Relaxed structures from a DFT study of these cases:
- a Si vacancy with added H near the interface of HfO2/SiO2 on Si0.75Ge0.25(001) strained to Si
- a Si vacancy near the interface of HfO2/SiO2 on Si0.75Ge0.25(001) strained to Si

They can include metastable forms and reference structures, such as a clean host or a free molecule. Learned potentials proposed many of the starting structures, and made any amorphous part.

A periodic cell (Ge22H4Hf33O130Si99, charge +1, net moment 1 μB), relaxed in r2SCAN:
288
Lattice="10.8885 0 0 0 10.8885 0 1.0626 -0.3853 38.1647" pbc="T T T"
O 2.847 2.772 0.1
O 8.32 8.133 0.149
Si 4.053 3.87 0.207
Si 9.482 9.272 0.186
Si 1.598 1.754 0.317
Si 2.005 7.058 0.276
Si 4.08 9.394 0.265
Si 7.212 6.977 0.391
Si 7.509 1.802 0.468
Si 9.152 3.574 0.471
Ge 2.838 0.061 1.54
Si 0.253 8.143 1.49
Si 8.522 0.055 1.627
Si 5.687 2.781 1.594
Si 3.075 5.511 1.635
Ge 5.595 8.184 1.627
Ge 8.31 5.385 1.735
Ge 0.07 2.759 1.767
Si 4.307 1.386 2.921
Si 9.819 6.791 2.942
Ge 1.563 4.217 2.984
Si 1.526 9.524 2.958
Ge 7.028 9.618 2.954
Si 6.916 4.089 3.128
Si 4.338 6.811 3.101
Si 9.769 1.294 3.168
Ge 8.41 8.16 4.343
Si 5.625 0.051 4.367
Ge 2.941 2.743 4.356
Si 8.346 2.711 4.423
Si 0.201 5.511 4.432
Si 2.914 8.205 4.364
Si 0.266 -0.043 4.462
Si 5.65 5.474 4.508
Si 1.57 6.856 5.746
Si 4.291 9.561 5.747
Si 1.596 1.37 5.79
Si 6.991 1.361 5.756
Si 4.26 4.114 5.786
Si 9.732 4.096 5.764
Si 7.047 6.827 5.807
Si 9.757 9.513 5.762
Si 0.207 2.733 7.14
Ge 5.62 2.716 7.143
Si 5.664 8.21 7.139
Si 2.974 0.046 7.159
Ge 8.379 -0.012 7.151
Ge 2.898 5.491 7.172
Si 8.411 5.471 7.165
Ge 11.074 8.148 7.181
Si 9.774 1.353 8.523
Si 1.52 4.105 8.539
Ge 7.009 4.112 8.531
Si 4.316 6.857 8.521
Ge 1.582 9.572 8.538
Si 4.304 1.366 8.577
Si 9.724 6.79 8.597
Si 7.03 9.505 8.555
Si 5.716 0.02 9.921
Si 11.083 0.009 9.95
Ge 8.358 2.668 9.948
Si 2.939 2.794 9.874
Si 5.632 5.496 9.903
Si 11.071 5.434 9.97
Ge 2.972 8.2 9.98
Si 8.364 8.152 9.971
Si 1.63 1.394 11.18
Si 9.669 4.078 11.3
Si 4.263 4.181 11.253
Si 1.559 6.806 11.312
Si 6.982 6.772 11.308
Si 9.704 9.542 11.343
Si 4.41 9.588 11.305
Si 7.015 1.312 11.371
Ge 3.189 0.277 12.598
Ge 11.066 2.641 12.55
Ge 8.146 5.256 12.747
Si 2.97 5.532 12.729
Si 11.106 8.177 12.701
Si 8.333 -0.043 12.836
Ge 5.692 8.17 12.751
Si 1.741 9.653 13.833
Ge 1.549 4.06 13.898
Si 9.674 6.756 14.011
Si 9.794 1.297 14.074
Si 4.671 1.636 14.226
Si 4.239 6.926 14.198
Si 6.617 3.695 14.277
Ge 7.033 9.468 14.366
Si 2.744 2.562 15.241
Si 10.823 5.145 15.213
Si 0.63 0.196 15.276
Si 8.606 2.851 15.343
Si 3.295 8.833 15.368
Si 5.753 5.646 15.47
Si 5.13 10.503 15.452
Si 8.22 7.708 15.602
O 1.741 1.339 15.65
O 9.652 4.077 15.714
O 7.092 6.537 15.77
H 0.658 5.748 16.347
O 3.045 3.365 16.61
O 8.195 2.083 16.722
O 11.236 10.293 16.683
O 2.492 8.683 16.817
H 5.455 -0.12 16.883
O 5.057 5.447 16.928
O 8.835 7.973 17.1
Si 1.271 9.371 17.675
O 6.473 3.553 17.957
Si 7.84 2.699 18.184
Si 2.583 3.365 18.162
O 10.034 5.88 18.179
O 1.056 3.951 18.262
Si 5.306 4.629 18.3
O 11.181 8.245 18.296
Si 9.762 7.466 18.351
O 2.667 1.86 18.716
O 9.211 3.454 18.655
O 3.834 4.171 18.843
Si 10.492 4.466 18.844
O 1.931 10.236 18.867
O 7.374 1.545 19.186
O 5.971 5.527 19.463
Si 2.057 0.739 19.7
O 8.998 7.734 19.779
O 0.565 1.279 20.065
O 6.651 10.069 20.15
Si 7.516 0.541 20.435
O 10.721 4.711 20.407
O 9.12 0.265 20.56
O 2.931 0.562 21.038
Si 6.387 5.166 20.99
Si 10.374 1.024 21.218
O 7.827 4.504 21.258
Si 9.191 7.979 21.38
Hf 5.989 8.796 21.488
O 5.279 4.137 21.61
O 6.38 6.649 21.669
O 10.37 8.937 21.723
O 7.091 1.182 21.843
O 3.248 5.74 21.824
Hf 9.706 4.446 22.019
O 4.138 8.215 22.033
O 10.016 2.402 22.069
O 9.311 6.568 22.231
O 7.856 8.564 22.211
O 2.846 3.123 22.333
O 1.541 7.677 22.31
Si 3.881 4.349 22.361
O 11.013 0.259 22.498
Si 3.006 7.168 22.529
O 5.373 10.271 22.748
Hf 3.147 1.017 22.958
O 11.289 4.804 23.315
Hf 0.682 9.214 23.28
O 2.57 9.939 23.448
Hf 7.578 6.632 23.497
Hf 6.571 0.831 23.723
O 4.898 1.948 23.757
O 1.579 1.792 23.891
O 3.83 4.587 24.016
O 6.466 5.002 23.978
Hf 10.424 1.518 24.125
O 8.855 4.854 24.114
O 8.401 1.971 24.182
O 3.34 7.194 24.204
O 5.873 7.608 24.194
Hf 1.838 3.808 24.338
Hf 4.424 9.18 24.293
O 11.457 7.81 24.819
Hf 10.426 6.017 24.903
O 10.626 10.579 24.896
O 8.727 7.441 24.951
Hf 5.033 5.912 25.142
O 6.209 10.126 25.064
O 3.706 0.32 25.216
Hf 7.495 3.595 25.175
O 10.992 3.056 25.419
O 1.374 5.461 25.636
O 6.573 1.654 25.723
Hf 4.535 2.186 25.89
O 2.707 2.991 26.062
O 5.58 3.998 26.087
Hf 2.148 7.3 26.171
O 3.707 8.755 26.193
O 6.693 6.255 26.481
O 3.754 6.009 26.668
O 8.591 9.752 26.688
O 9.779 5.975 26.774
Hf 6.805 -0.268 26.93
Hf 8.288 7.57 26.946
Hf 10.51 10.401 26.949
O 1.443 0.757 27.009
O 1.269 9.1 27.028
O 7.988 3.74 27.068
Hf 3.008 10.457 27.063
O 9.914 1.434 27.191
Hf 0.927 2.696 27.316
O 4.68 0.867 27.516
O 6.488 8.787 27.72
Hf 6.499 4.897 28.049
O 1.933 6.882 28.231
O 9.963 7.926 28.182
O 7.258 1.11 28.359
O 10.38 3.893 28.365
Hf 8.866 2.476 28.535
O 2.231 3.769 28.48
O 4.895 3.641 28.604
Hf 3.366 5.451 28.648
O 8.011 6.153 28.709
Hf 9.943 5.835 28.91
O 5.213 6.363 29.009
O 2.758 9.698 29.023
O 10.609 10.314 29.035
Hf 0.824 8.493 29.134
Hf 5.588 1.86 29.359
O 0.915 1.846 29.509
Hf 5.758 8.3 29.548
O 7.287 3.45 29.562
O 5.397 10.454 29.813
O 3.721 1.483 30.061
O 11.056 6.919 30.277
O 9.266 1.862 30.434
Hf 2.348 2.946 30.357
O 2.897 5.092 30.539
O 7.375 8.181 30.528
Hf 10.889 0.47 30.741
Hf 3.595 10.337 30.673
O 9.524 4.646 30.896
O 4.391 8.443 31.048
O 0.914 9.342 31.044
O 5.843 2.481 31.396
Hf 7.918 3.222 31.546
O 1.938 0.837 31.763
O 1.045 3.669 31.809
Si 10.566 4.484 32.11
Si 7.7 8.386 32.096
O 3.491 3.359 32.23
O 7.065 4.908 32.229
Hf 11.152 7.846 32.287
O 9.871 0.071 32.436
O 2.38 7.192 32.419
O 9.16 7.827 32.373
O 7.447 9.935 32.466
Hf 2.501 5.164 32.606
Si 4.822 2.58 32.666
O 7.797 1.691 32.796
O 11.221 5.792 32.782
O 6.487 7.572 32.913
O 3.207 9.818 32.86
Si 8.396 0.226 33.072
Si 2.742 0.455 33.145
O 4.253 1.101 33.057
O 4.712 5.921 33.097
Hf 4.045 7.931 33.108
O 9.748 3.564 33.213
Si 6.361 5.919 33.238
O 5.433 3.304 33.999
O 11.198 8.698 34.087
O 1.919 0.761 34.468
O 2.422 5.165 34.577
O 8.251 0.04 34.7
O 7.174 5.819 34.656
Si 9.968 3.414 34.867
O 3.407 7.585 34.976
O 11.495 2.868 35.218
O 8.782 2.486 35.425
O 9.629 4.891 35.42
O 9.253 7.45 35.404
O 3.479 2.529 35.494
Si 5.105 2.782 35.519
Si 10.754 8.115 35.51
Si 1.946 1.949 35.575
Si 8.481 6.039 35.601
Si 2.429 6.422 35.586
Si 7.795 1.219 35.7
O 6.183 1.552 35.674
O 11.814 6.956 35.898
O 5.439 3.783 36.774
O 10.807 9.197 36.762
O 1.85 1.263 37.048
O 2.847 5.847 37.062
O 7.87 5.966 37.112
O 8.115 0.748 37.21
H 5.796 9.582 37.226
H 10.73 3.648 37.334
O 4.029 7.909 37.972

A periodic cell (Ge22H4Hf33O130Si99, charge +1, net moment 1 μB), relaxed in r2SCAN:
288
Lattice="10.8885 0 0 0 10.8885 0 1.0626 -0.3853 38.1647" pbc="T T T"
O 2.842 2.777 0.102
Si 4.051 3.872 0.215
O 8.314 8.14 0.151
Si 9.479 9.276 0.193
Si 1.595 1.758 0.323
Si 2.003 7.063 0.282
Si 4.076 9.399 0.273
Si 7.207 6.983 0.397
Si 7.506 1.807 0.476
Si 9.147 3.578 0.48
Ge 2.833 0.066 1.54
Si 0.248 8.144 1.493
Si 8.521 0.058 1.63
Si 5.681 2.782 1.599
Si 3.073 5.516 1.636
Ge 5.591 8.187 1.628
Ge 8.303 5.39 1.735
Ge 0.067 2.76 1.766
Si 4.3 1.387 2.929
Si 9.812 6.794 2.949
Ge 1.559 4.221 2.988
Si 1.523 9.528 2.96
Ge 7.024 9.622 2.959
Si 6.913 4.092 3.132
Si 4.335 6.815 3.105
Si 9.768 1.298 3.171
Ge 8.406 8.164 4.341
Si 5.622 0.053 4.368
Ge 2.934 2.747 4.354
Si 8.345 2.715 4.424
Si 0.199 5.514 4.43
Si 2.911 8.21 4.364
Si 0.264 -0.041 4.464
Si 5.647 5.477 4.51
Si 1.563 6.862 5.745
Si 1.592 1.373 5.793
Si 6.987 1.365 5.757
Si 4.254 4.116 5.785
Si 9.729 4.101 5.767
Si 7.045 6.831 5.81
Si 9.751 9.516 5.764
Si 4.286 9.565 5.751
Ge 8.373 -0.007 7.149
Si 0.204 2.737 7.143
Ge 5.613 2.72 7.139
Si 5.659 8.209 7.141
Si 2.972 0.052 7.161
Ge 2.893 5.494 7.168
Si 8.407 5.473 7.167
Ge 11.07 8.151 7.18
Si 9.766 1.355 8.526
Si 1.515 4.116 8.538
Ge 6.996 4.116 8.532
Si 4.301 6.862 8.52
Ge 1.576 9.577 8.536
Si 4.301 1.378 8.581
Si 9.72 6.794 8.597
Si 7.029 9.508 8.554
Si 5.7 0.012 9.92
Si 11.079 0.013 9.947
Si 2.932 2.8 9.881
Si 5.627 5.503 9.911
Ge 8.356 2.685 9.952
Si 11.067 5.439 9.969
Ge 2.965 8.205 9.979
Si 8.361 8.155 9.969
Si 1.617 1.402 11.18
Si 4.198 4.249 11.241
Si 7.08 1.239 11.348
Si 9.669 4.087 11.307
Si 1.547 6.818 11.307
Si 6.974 6.785 11.312
Si 9.712 9.536 11.338
Si 4.399 9.587 11.312
Ge 11.062 2.649 12.549
Ge 3.173 0.276 12.582
Ge 8.15 5.273 12.735
Si 11.105 8.181 12.707
Si 2.942 5.564 12.75
Ge 5.689 8.178 12.751
Si 8.361 -0.069 12.86
Si 1.734 9.66 13.834
Ge 1.539 4.065 13.905
Si 9.67 6.763 14.016
Si 9.799 1.309 14.082
Si 4.667 1.645 14.186
Si 6.618 3.715 14.249
Si 4.236 6.944 14.206
Ge 7.029 9.465 14.377
Si 2.754 2.572 15.231
Si 10.815 5.151 15.216
Si 0.635 0.207 15.279
Si 8.595 2.861 15.337
Si 3.294 8.852 15.37
Si 5.129 10.525 15.436
Si 5.748 5.65 15.467
O 1.763 1.338 15.64
Si 8.215 7.709 15.607
O 9.64 4.085 15.713
O 7.091 6.532 15.77
H 0.651 5.754 16.349
O 3.056 3.363 16.605
O 8.179 2.093 16.714
O 11.24 10.31 16.688
O 2.494 8.698 16.819
H 5.443 -0.068 16.864
O 5.053 5.447 16.924
O 8.834 7.973 17.102
Si 1.272 9.383 17.68
O 6.476 3.566 17.962
Si 7.84 2.706 18.183
Si 2.586 3.367 18.157
O 10.038 5.885 18.181
O 1.059 3.955 18.254
Si 5.305 4.638 18.302
O 11.18 8.255 18.294
Si 9.764 7.47 18.354
O 9.216 3.455 18.647
O 2.667 1.863 18.713
O 3.833 4.175 18.841
Si 10.495 4.468 18.843
O 1.931 10.243 18.874
O 7.375 1.551 19.184
O 5.965 5.541 19.463
Si 2.059 0.748 19.705
O 9 7.739 19.78
O 0.566 1.289 20.068
O 6.653 10.076 20.151
Si 7.516 0.549 20.436
O 10.724 4.71 20.406
O 9.122 0.275 20.56
O 2.934 0.572 21.041
Si 6.388 5.177 20.989
Si 10.375 1.033 21.221
O 7.829 4.514 21.25
Si 9.194 7.987 21.382
Hf 5.991 8.805 21.492
O 5.281 4.147 21.61
O 6.384 6.659 21.67
O 10.373 8.945 21.722
O 7.092 1.191 21.844
O 3.25 5.749 21.825
Hf 9.707 4.455 22.02
O 4.139 8.224 22.03
O 10.015 2.411 22.072
O 9.313 6.576 22.231
O 7.859 8.574 22.212
O 2.85 3.132 22.334
O 1.543 7.685 22.311
Si 3.884 4.358 22.363
O 11.012 0.267 22.501
Si 3.009 7.178 22.53
O 5.373 10.281 22.751
Hf 3.15 1.026 22.963
O 11.29 4.812 23.315
Hf 0.683 9.222 23.282
O 2.571 9.947 23.449
Hf 7.58 6.642 23.5
Hf 6.573 0.84 23.726
O 4.901 1.957 23.76
O 1.58 1.801 23.892
O 3.832 4.597 24.017
O 6.468 5.012 23.979
Hf 10.425 1.526 24.129
O 8.856 4.862 24.113
O 8.402 1.979 24.184
O 3.343 7.205 24.205
O 5.874 7.619 24.193
Hf 1.84 3.817 24.34
Hf 4.425 9.19 24.297
O 11.459 7.817 24.82
Hf 10.427 6.025 24.906
O 10.628 10.587 24.898
O 8.729 7.449 24.953
Hf 5.035 5.922 25.144
O 6.21 10.136 25.067
O 3.707 0.329 25.217
Hf 7.495 3.604 25.178
O 10.993 3.065 25.421
O 1.376 5.47 25.637
O 6.575 1.663 25.725
Hf 4.537 2.194 25.895
O 2.709 2.999 26.063
O 5.581 4.007 26.087
Hf 2.15 7.308 26.173
O 3.708 8.764 26.196
O 6.695 6.263 26.482
O 3.756 6.017 26.67
O 8.592 9.76 26.69
O 9.781 5.983 26.776
Hf 6.807 -0.26 26.933
Hf 8.29 7.579 26.95
O 1.445 0.765 27.011
O 1.271 9.108 27.031
Hf 10.512 10.409 26.952
O 7.989 3.748 27.069
Hf 3.009 10.465 27.067
O 9.915 1.443 27.193
Hf 0.929 2.705 27.32
O 4.682 0.874 27.517
O 6.49 8.795 27.723
Hf 6.501 4.906 28.052
O 1.935 6.891 28.233
O 9.964 7.933 28.185
O 7.26 1.118 28.362
O 10.381 3.902 28.367
Hf 8.868 2.484 28.538
O 2.234 3.776 28.482
O 4.897 3.648 28.603
Hf 3.368 5.459 28.651
O 8.013 6.162 28.711
Hf 9.945 5.843 28.914
O 5.214 6.37 29.011
O 2.759 9.708 29.026
O 10.61 10.322 29.036
Hf 0.825 8.501 29.138
Hf 5.59 1.868 29.364
O 0.915 1.854 29.51
O 7.288 3.458 29.564
Hf 5.759 8.308 29.552
O 5.4 10.462 29.815
O 3.723 1.492 30.062
O 11.058 6.926 30.279
O 9.267 1.87 30.436
Hf 2.349 2.953 30.36
O 2.899 5.099 30.541
O 7.376 8.188 30.531
Hf 10.89 0.478 30.744
Hf 3.598 10.345 30.676
O 9.526 4.655 30.899
O 0.913 9.35 31.047
O 4.393 8.451 31.05
O 5.844 2.49 31.399
Hf 7.919 3.23 31.551
O 1.939 0.845 31.764
O 1.046 3.677 31.811
Si 10.567 4.492 32.113
Si 7.7 8.393 32.099
O 3.492 3.367 32.233
O 7.065 4.916 32.232
Hf 11.152 7.855 32.293
O 9.871 0.08 32.438
O 2.381 7.2 32.421
O 9.161 7.834 32.375
O 7.448 9.942 32.47
Hf 2.502 5.172 32.611
Si 4.823 2.588 32.67
O 7.797 1.697 32.797
O 11.222 5.8 32.784
O 6.488 7.579 32.916
O 3.207 9.825 32.861
Si 8.397 0.234 33.076
Si 2.742 0.463 33.148
O 4.254 1.108 33.056
O 4.712 5.929 33.099
Hf 4.045 7.939 33.113
O 9.748 3.573 33.215
Si 6.362 5.926 33.242
O 5.433 3.311 34.004
O 11.197 8.706 34.092
O 1.918 0.769 34.469
O 2.424 5.172 34.58
O 8.253 0.048 34.704
O 7.174 5.825 34.659
Si 9.968 3.422 34.871
O 3.407 7.591 34.979
O 11.495 2.874 35.221
O 8.781 2.494 35.426
O 9.629 4.899 35.423
O 9.252 7.456 35.407
O 3.479 2.534 35.496
Si 5.105 2.788 35.524
Si 10.754 8.121 35.515
Si 1.946 1.955 35.58
Si 8.48 6.046 35.606
Si 2.429 6.428 35.591
Si 7.795 1.226 35.704
O 6.183 1.557 35.675
O 11.814 6.962 35.899
O 5.439 3.786 36.781
O 10.807 9.202 36.768
O 1.849 1.267 37.051
O 2.846 5.853 37.066
O 7.868 5.972 37.116
O 8.116 0.756 37.214
H 5.794 9.587 37.235
H 10.722 3.646 37.34
O 4.021 7.916 37.976

A periodic cell (Ge22H4Hf33O130Si99, charge +2), relaxed in r2SCAN:
288
Lattice="10.8885 0 0 0 10.8885 0 1.0626 -0.3853 38.1647" pbc="T T T"
O 2.835 2.775 0.153
Si 4.044 3.869 0.223
O 8.307 8.146 0.198
Si 9.474 9.277 0.196
Si 1.581 1.759 0.325
Si 1.991 7.054 0.28
Si 4.065 9.402 0.29
Si 7.203 6.981 0.395
Si 7.491 1.803 0.48
Si 9.134 3.578 0.487
Si 0.242 8.142 1.527
Ge 2.815 0.062 1.579
Si 5.673 2.779 1.641
Si 8.505 0.059 1.661
Si 3.056 5.511 1.665
Ge 5.582 8.186 1.66
Ge 10.937 2.76 1.794
Ge 8.295 5.385 1.765
Si 4.274 1.385 2.959
Ge 1.541 4.215 3.009
Si 9.796 6.795 2.974
Si 1.506 9.528 3
Ge 7.008 9.62 2.986
Si 4.32 6.815 3.131
Si 9.751 1.302 3.203
Si 6.91 4.095 3.168
Si 5.599 0.054 4.417
Ge 2.899 2.734 4.415
Si 2.903 8.212 4.413
Ge 8.383 8.157 4.399
Si 0.242 -0.037 4.511
Si 8.345 2.725 4.481
Si 0.177 5.501 4.479
Si 5.63 5.473 4.548
Si 6.959 1.384 5.785
Si 4.242 4.1 5.813
Si 1.552 6.85 5.777
Si 9.719 9.532 5.805
Si 4.268 9.569 5.811
Si 1.542 1.375 5.874
Si 9.732 4.097 5.851
Si 7.015 6.823 5.867
Ge 8.334 0.022 7.186
Si 2.952 0.067 7.235
Ge 5.594 2.724 7.207
Ge 2.879 5.462 7.205
Si 8.38 5.456 7.24
Ge 11.049 8.149 7.199
Si 5.638 8.208 7.214
Si 11.07 2.736 7.295
Si 9.619 1.399 8.65
Ge 6.96 4.112 8.627
Si 4.278 6.821 8.554
Si 9.712 6.796 8.623
Ge 1.531 9.582 8.562
Si 6.996 9.556 8.6
Si 4.29 1.387 8.669
Si 1.593 4.088 8.665
Si 5.654 0 10.012
Si 11.019 0.04 9.954
Si 11.05 5.411 9.986
Si 5.618 5.527 10.004
Ge 2.89 8.137 9.967
Si 8.378 8.223 9.953
Si 3.084 2.846 10.095
Ge 8.134 2.636 10.193
Si 1.576 1.415 11.145
Si 9.626 4.092 11.31
Si 1.511 6.777 11.342
Si 6.988 6.901 11.274
Si 4.315 9.495 11.271
Si 9.683 9.575 11.374
Si 4.521 4.237 11.632
Si 6.664 1.229 11.78
Ge 2.96 0.083 12.515
Ge 11.04 2.654 12.566
Ge 8.252 5.485 12.695
Si 11.068 8.177 12.689
Si 2.947 5.584 12.782
Ge 5.666 8.202 12.784
Si 8.313 -0.082 12.905
Si 4.612 1.312 13.758
Si 6.63 4.091 13.831
Ge 1.551 4.056 13.9
Si 1.625 9.574 13.862
Si 9.711 6.836 14.039
Si 9.768 1.315 14.087
Si 4.189 6.977 14.229
Ge 7.03 9.457 14.439
Si 2.845 2.502 15.097
Si 8.481 2.946 15.162
Si 10.801 5.149 15.189
Si 0.622 0.206 15.295
Si 5.057 10.48 15.35
Si 5.768 5.715 15.415
Si 3.249 8.836 15.38
O 1.85 1.27 15.505
O 9.539 4.14 15.58
Si 8.232 7.728 15.65
O 7.094 6.577 15.815
H 0.608 5.711 16.355
O 7.942 2.25 16.523
O 3.166 3.221 16.508
H 5.254 0.158 16.714
O 11.269 10.359 16.733
O 5.099 5.343 16.84
O 2.484 8.693 16.837
O 8.865 7.983 17.127
Si 1.279 9.386 17.713
Si 2.6 3.314 18.044
Si 7.815 2.688 18.097
O 6.435 3.527 18.119
O 1.065 3.903 18.097
O 10.06 5.862 18.163
Si 5.28 4.637 18.287
O 11.196 8.243 18.3
Si 9.79 7.445 18.37
O 9.237 3.403 18.47
O 2.672 1.832 18.651
O 3.78 4.191 18.748
Si 10.512 4.404 18.75
O 1.947 10.223 18.908
O 7.492 1.427 19.023
O 5.892 5.598 19.431
Si 2.075 0.755 19.695
O 9.02 7.711 19.783
O 0.582 1.301 20.046
O 6.689 10.045 20.105
O 10.734 4.58 20.321
Si 7.548 0.526 20.367
O 9.147 0.253 20.562
Si 6.395 5.186 20.932
O 2.966 0.599 21.016
O 7.849 4.525 21.147
Si 10.397 1.029 21.205
Si 9.212 7.98 21.382
Hf 6.016 8.792 21.457
O 5.302 4.148 21.569
O 6.41 6.652 21.644
O 7.078 1.21 21.745
O 10.39 8.941 21.714
O 3.272 5.748 21.802
Hf 9.722 4.446 21.964
O 4.165 8.22 22.015
O 10.022 2.402 22.055
O 9.337 6.56 22.212
O 7.877 8.564 22.202
O 2.866 3.137 22.311
Si 3.908 4.357 22.337
O 1.567 7.686 22.285
O 11.053 0.269 22.477
Si 3.031 7.175 22.509
O 5.413 10.269 22.709
Hf 3.159 1.034 22.944
O 11.299 4.803 23.268
Hf 0.711 9.222 23.263
O 2.6 9.948 23.42
Hf 7.591 6.627 23.48
Hf 6.592 0.85 23.655
O 4.916 1.953 23.718
O 1.594 1.81 23.873
O 3.855 4.592 23.993
O 6.479 5 23.963
Hf 10.442 1.53 24.106
O 8.412 1.968 24.14
O 8.868 4.845 24.076
O 3.361 7.2 24.184
O 5.893 7.608 24.178
Hf 1.855 3.825 24.308
Hf 4.452 9.188 24.265
O 11.471 7.816 24.795
Hf 10.438 6.017 24.869
O 8.743 7.436 24.927
O 10.652 10.592 24.876
O 6.228 10.15 25.023
Hf 5.048 5.917 25.13
O 3.718 0.336 25.194
Hf 7.51 3.594 25.159
O 11.003 3.072 25.397
O 1.389 5.472 25.597
O 6.587 1.667 25.679
Hf 4.55 2.195 25.862
O 2.722 3.006 26.037
O 5.596 4.007 26.079
Hf 2.162 7.31 26.148
O 3.722 8.768 26.164
O 6.707 6.266 26.469
O 3.765 6.018 26.653
O 9.799 5.981 26.747
O 8.615 9.755 26.657
Hf 6.835 -0.254 26.887
Hf 8.309 7.574 26.923
Hf 10.531 10.412 26.928
O 1.462 0.771 27
O 1.287 9.111 27.009
Hf 3.028 10.468 27.041
O 8.001 3.745 27.053
O 9.929 1.445 27.171
Hf 0.943 2.71 27.291
O 4.691 0.889 27.495
O 6.505 8.813 27.702
Hf 6.514 4.908 28.036
O 1.936 6.885 28.21
O 9.983 7.93 28.162
O 7.266 1.121 28.33
O 10.393 3.9 28.351
Hf 8.879 2.482 28.518
O 2.245 3.777 28.466
O 4.907 3.661 28.606
Hf 3.382 5.462 28.633
O 8.033 6.158 28.693
Hf 9.965 5.845 28.887
O 5.226 6.383 28.993
O 2.779 9.701 29.004
O 10.625 10.322 29.019
Hf 0.841 8.502 29.116
Hf 5.598 1.866 29.342
O 0.924 1.857 29.507
Hf 5.772 8.323 29.529
O 7.299 3.453 29.551
O 5.403 10.471 29.806
O 3.731 1.495 30.054
Hf 2.359 2.959 30.344
O 11.065 6.935 30.27
O 9.27 1.86 30.422
O 2.899 5.111 30.528
O 7.385 8.201 30.519
Hf 10.898 0.479 30.726
Hf 3.598 10.347 30.659
O 9.538 4.645 30.898
O 4.409 8.459 31.045
O 0.938 9.354 31.031
O 5.86 2.481 31.395
Hf 7.93 3.226 31.531
O 1.95 0.849 31.761
O 1.064 3.681 31.811
Si 10.582 4.493 32.11
Si 7.712 8.403 32.086
O 3.513 3.38 32.218
O 7.08 4.909 32.237
Hf 11.163 7.859 32.27
O 9.889 0.079 32.433
O 2.393 7.208 32.418
O 9.172 7.844 32.369
O 7.46 9.949 32.471
Hf 2.517 5.178 32.592
Si 4.837 2.593 32.661
O 7.822 1.708 32.807
O 11.234 5.808 32.775
O 6.505 7.582 32.907
O 3.222 9.833 32.863
Si 8.416 0.239 33.069
Si 2.753 0.469 33.142
O 4.26 1.125 33.075
O 4.726 5.935 33.094
Hf 4.06 7.947 33.094
O 9.774 3.578 33.227
Si 6.375 5.93 33.231
O 5.436 3.317 34.007
O 11.207 8.7 34.09
O 1.929 0.775 34.47
O 2.431 5.175 34.574
O 8.272 0.052 34.705
O 7.181 5.833 34.661
Si 9.982 3.427 34.872
O 3.426 7.595 34.981
O 11.505 2.882 35.247
O 8.802 2.497 35.449
O 9.636 4.899 35.442
O 9.263 7.458 35.43
O 3.489 2.533 35.528
Si 5.113 2.787 35.519
Si 10.768 8.118 35.509
Si 1.954 1.957 35.578
Si 8.487 6.047 35.6
Si 2.445 6.433 35.576
Si 7.809 1.23 35.697
O 6.198 1.564 35.682
O 11.834 6.972 35.919
O 5.44 3.774 36.8
O 10.807 9.195 36.782
O 1.849 1.269 37.059
O 2.856 5.853 37.066
O 7.872 5.975 37.121
O 8.11 0.757 37.222
H 5.779 9.598 37.256
H 10.725 3.658 37.359
O 4.015 7.914 38.014
